Relaxed structures from a DFT study of interstitial O at the asymmetric 52.2° grain boundary (3 -4 0)/(2 -11 10) (Σ75) in CsCl-type RuAl

They can include metastable forms and reference structures, such as a clean host or a free molecule. Learned potentials proposed many of the starting structures, and made any amorphous part.

The boundary with its guest (Al155O2Ru155), relaxed in r2SCAN:
312
Lattice="8.9491 0 0.0037 -2.983 14.9152 -0.0027 1.9219 -0.9343 31.6576" pbc="T T T"
Ru -1.492 7.458 0
Ru 1.487 7.461 0.006
Al 5.97 5.361 0.249
Al 0 5.367 0.264
Al 2.979 5.367 0.253
Ru 1.487 3.284 0.601
Ru 4.468 3.288 0.602
Ru 7.463 3.284 0.605
Al -0.004 1.196 0.912
Al 2.976 1.2 0.917
Al 5.966 1.202 0.923
Ru -1.494 14.015 1.172
Ru 1.488 14.016 1.166
Ru 4.469 14.018 1.181
Al -0.006 11.922 1.46
Al 2.993 11.929 1.49
Al 5.958 11.933 1.494
Ru -1.498 9.843 1.832
Ru 1.499 9.846 1.833
Ru 4.486 9.846 1.832
Al -0.001 7.76 2.097
Al 3.01 7.756 2.087
Al 5.966 7.755 2.097
Ru 1.501 5.665 2.343
Ru 4.486 5.651 2.336
Ru 7.454 5.659 2.346
Al -0.001 3.583 2.711
Al 2.968 3.577 2.699
Al 5.971 3.572 2.703
Ru 1.473 1.496 3.003
Ru 4.462 1.501 3.01
Ru 7.449 1.488 3.017
Al -0.011 14.319 3.233
Al 5.955 14.307 3.248
Al 2.959 14.314 3.251
Ru 1.463 12.215 3.541
Ru -1.478 12.215 3.563
Ru 4.473 12.228 3.592
Al -0.006 10.142 3.951
Al 3.021 10.157 3.95
Al 5.971 10.158 3.973
Ru 1.531 8.075 4.156
Ru 4.502 8.063 4.209
Ru 7.459 8.064 4.185
Al 0.005 5.963 4.368
Al 3.033 5.963 4.383
Al 5.966 5.952 4.41
Ru 1.494 3.903 4.823
Ru 4.453 3.875 4.788
Ru 7.459 3.882 4.814
Al -0.016 1.825 5.118
Al 2.946 1.841 5.11
Al 5.925 1.818 5.12
Ru -1.509 14.635 5.307
Ru 1.427 14.648 5.327
Ru 4.444 14.618 5.346
Al -0.006 12.512 5.644
Al 2.855 12.541 5.556
Al 6.062 12.532 5.603
Ru 1.527 10.449 6.037
Ru -1.478 10.447 6.112
Al 0.068 8.38 6.201
Ru 4.511 10.503 6.159
Al 3.049 8.39 6.298
Al 5.998 8.375 6.325
Ru 1.54 6.252 6.412
Ru 4.516 6.222 6.53
Ru 7.517 6.25 6.457
Al 5.934 4.165 6.826
Al 0.018 4.166 6.944
Al 2.952 4.183 6.936
Al 5.856 -0.071 7.224
Ru 7.45 2.189 7.233
Al 8.935 -0.026 7.276
Al 2.897 0.076 7.274
Ru 1.416 2.112 7.313
Ru 4.369 2.224 7.413
Ru 4.413 12.701 7.561
Ru 1.435 12.836 7.836
Ru -1.481 12.891 7.836
Al 0.081 10.731 8.126
Al 0.143 6.536 8.346
Al 2.957 10.7 8.252
Al 6.092 6.512 8.388
Al 3.022 6.571 8.386
Ru 1.546 8.633 8.41
Ru 7.66 8.584 8.424
Al 6.087 10.676 8.401
Ru 4.587 8.606 8.549
O 6.545 0.826 8.624
Ru 1.121 0.362 9.506
Ru 5.621 13.176 9.545
Al 2.569 2.609 9.609
Ru 0.071 3.238 9.608
Ru 3.101 13.808 9.604
Al 0.491 14.366 9.65
Ru 4.136 4.658 9.664
Ru 4.949 1.588 9.754
Al 7.751 1.148 9.867
Al 6.528 3.775 9.936
Al 1.474 5.286 10.34
Ru 7.743 6.019 10.291
Ru 2.833 7.464 10.596
Al 5.253 6.824 10.7
Al 0.321 8.107 10.652
Ru 6.75 8.913 10.688
Ru 1.901 10.211 10.683
Al 4.331 9.502 10.938
Al -0.531 10.838 11.119
Ru 5.986 11.506 11.186
Ru 1.119 12.771 11.316
Al 3.56 12.193 11.371
Al -1.374 13.613 11.505
Ru 3.034 0.847 11.662
Ru 5.065 14.37 11.67
Al 5.525 0.092 11.801
Al 0.57 1.595 11.813
Ru 6.981 2.225 11.925
Al 4.498 2.939 11.916
Ru 2.031 3.605 12.015
Al 8.473 4.292 12.153
Ru 5.953 4.985 12.282
Al 3.453 5.674 12.383
Ru 0.934 6.414 12.518
Al 7.367 7.129 12.622
Al 2.38 8.543 12.838
Ru 4.866 7.816 12.856
Ru -0.085 9.171 12.929
Al 6.418 9.849 13.171
Ru 3.947 10.56 13.18
Al 1.456 11.216 13.29
Ru -1.017 11.954 13.357
Al 5.46 12.633 13.538
Ru 2.982 13.331 13.589
Al 0.509 14.036 13.597
Ru 0.994 -0.163 13.726
Al 7.431 0.557 13.911
Ru 4.956 1.25 13.929
Al 2.48 1.924 13.97
Ru 8.951 2.629 14.085
Al 6.458 3.323 14.218
Ru 3.966 4.002 14.252
Al 1.478 4.7 14.362
Ru 7.929 5.407 14.484
Al 5.444 6.07 14.624
Ru 2.94 6.802 14.7
Al 0.448 7.499 14.832
Ru 6.92 8.166 14.973
Al 4.428 8.899 15.133
Ru 1.944 9.561 15.148
Al -0.535 10.258 15.273
Ru 5.934 10.963 15.403
Al 3.448 11.639 15.473
Ru 0.961 12.347 15.527
Al -1.52 13.045 15.644
Ru 4.942 13.75 15.775
Al 2.459 14.446 15.826
Ru 2.959 0.227 15.881
Al 9.421 0.933 16.012
Ru 6.94 1.63 16.13
Al 4.453 2.339 16.183
Ru 1.968 3.015 16.253
Al 8.437 3.719 16.384
Ru 5.958 4.417 16.509
Al 3.473 5.079 16.524
Ru 0.981 5.812 16.684
Al 7.453 6.478 16.825
Ru 4.961 7.176 16.956
Al 2.457 7.908 17.033
Ru -0.027 8.571 17.173
Al 6.423 9.278 17.294
Ru 3.935 9.975 17.405
Al 1.443 10.655 17.439
Ru -1.05 11.349 17.572
Al 5.422 12.054 17.687
Ru 2.945 12.728 17.727
Al 0.47 13.42 17.746
Ru 6.908 14.141 17.93
Al 7.393 -0.058 18.06
Ru 4.919 0.646 18.068
Al 2.441 1.345 18.118
Ru 8.918 2.024 18.299
Al 6.445 2.762 18.367
Ru 3.955 3.418 18.477
Al 1.483 4.129 18.485
Ru 7.986 4.806 18.728
Al 5.521 5.434 18.818
Ru 3.036 6.161 18.8
Al 0.535 6.849 19.035
Ru 6.967 7.564 19.139
Al 4.448 8.304 19.273
Ru 1.948 8.993 19.375
Al -0.572 9.686 19.504
Ru 5.87 10.373 19.642
Al 3.403 11.039 19.741
Ru 0.92 11.753 19.732
Al 7.331 12.383 19.843
Al 2.376 13.885 19.855
Ru 2.836 -0.392 19.987
Ru 4.867 13.131 19.994
Al 9.275 0.365 20.151
Ru 6.782 1.207 20.341
Al 4.342 1.785 20.285
Ru 1.916 2.472 20.47
Al 8.432 3.14 20.538
Al 3.57 4.475 20.719
Ru 6.001 3.766 20.973
Ru 1.152 5.065 20.968
Al 7.58 5.871 21.004
Al 2.648 7.153 20.957
Ru 5.068 6.514 21.061
Al 6.427 8.692 21.316
Ru 0.158 7.959 21.366
Al 1.373 10.203 21.721
Al 0.15 12.83 21.79
Ru 2.952 12.389 21.903
Al 7.41 -0.389 22.007
Ru 3.765 9.319 21.992
Ru 7.83 10.74 22.049
Al 5.332 11.369 22.047
Ru 4.8 0.17 22.053
Ru 2.281 0.801 22.112
Ru 6.78 13.616 22.151
O 1.343 13.155 23.035
Ru 3.314 5.371 23.108
Ru 6.355 5.344 23.247
Ru 0.241 5.394 23.233
Al 1.814 3.301 23.255
Al 4.879 7.407 23.27
Al 7.758 7.441 23.31
Al 1.809 7.466 23.269
Al 4.944 3.278 23.404
Al 7.82 3.247 23.531
Ru 6.466 1.142 23.82
Ru 9.382 1.087 23.82
Ru 3.488 1.277 24.096
Ru 3.532 11.754 24.244
Ru 6.485 11.866 24.344
Ru 0.451 11.789 24.424
Al 5.004 13.902 24.383
Al -1.034 14.004 24.38
Al 2.045 14.049 24.433
Al 4.949 9.795 24.721
Al 7.883 9.812 24.713
Al 1.968 9.812 24.83
Ru 3.385 7.756 25.127
Ru 0.385 7.728 25.2
Ru 6.361 7.725 25.244
Al 1.903 5.602 25.332
Al 4.852 5.588 25.358
Ru 3.39 3.475 25.498
Ru 9.379 3.531 25.545
Al 7.833 5.598 25.455
Ru 6.374 3.529 25.619
Al 7.907 1.466 26.013
Al 1.839 1.446 26.054
Al 5.046 1.437 26.101
Ru 6.474 -0.67 26.329
Ru 3.457 -0.64 26.31
Ru 9.41 -0.657 26.35
Al 4.955 12.137 26.547
Al 1.977 12.16 26.536
Al 7.917 12.153 26.539
Ru 0.442 10.096 26.842
Ru 6.407 10.075 26.834
Ru 3.448 10.103 26.869
Al 1.935 8.026 27.247
Al 4.868 8.015 27.273
Al 7.897 8.014 27.288
Ru 3.4 5.915 27.448
Ru 0.442 5.914 27.471
Ru 6.37 5.903 27.5
Al 1.93 3.82 27.684
Al 4.88 3.821 27.707
Al 7.907 3.836 27.706
Ru 3.428 1.749 28.064
Ru 6.438 1.762 28.115
Ru 9.379 1.762 28.094
Al 1.946 -0.329 28.408
Al 4.942 -0.336 28.406
Al 7.912 -0.341 28.423
Ru 0.453 12.49 28.64
Ru 3.439 12.477 28.647
Ru 6.428 12.482 28.654
Al 7.903 10.395 28.946
Al 1.93 10.406 28.954
Al 4.933 10.401 28.958
Ru 0.447 8.319 29.311
Ru 3.416 8.326 29.32
Ru 6.4 8.312 29.314
Al 1.935 6.223 29.56
Al 4.892 6.222 29.569
Al 7.902 6.218 29.56
Ru 3.415 4.132 29.824
Ru 6.402 4.132 29.824
Ru 9.399 4.135 29.824
Al 1.943 2.044 30.163
Al 4.908 2.048 30.166
Al 7.907 2.056 30.197
Ru 3.432 -0.04 30.475
Ru 6.413 -0.039 30.491
Ru 9.395 -0.037 30.485
Al 1.936 12.775 30.734
Al 4.925 12.778 30.74
Al 7.905 12.782 30.745
Ru 0.438 10.693 31.051
Ru 3.433 10.69 31.054
Ru 6.414 10.694 31.056
Al 1.931 8.616 31.408
Al 4.922 8.61 31.403
Al 7.901 8.611 31.393
Ru 6.415 6.517 31.651
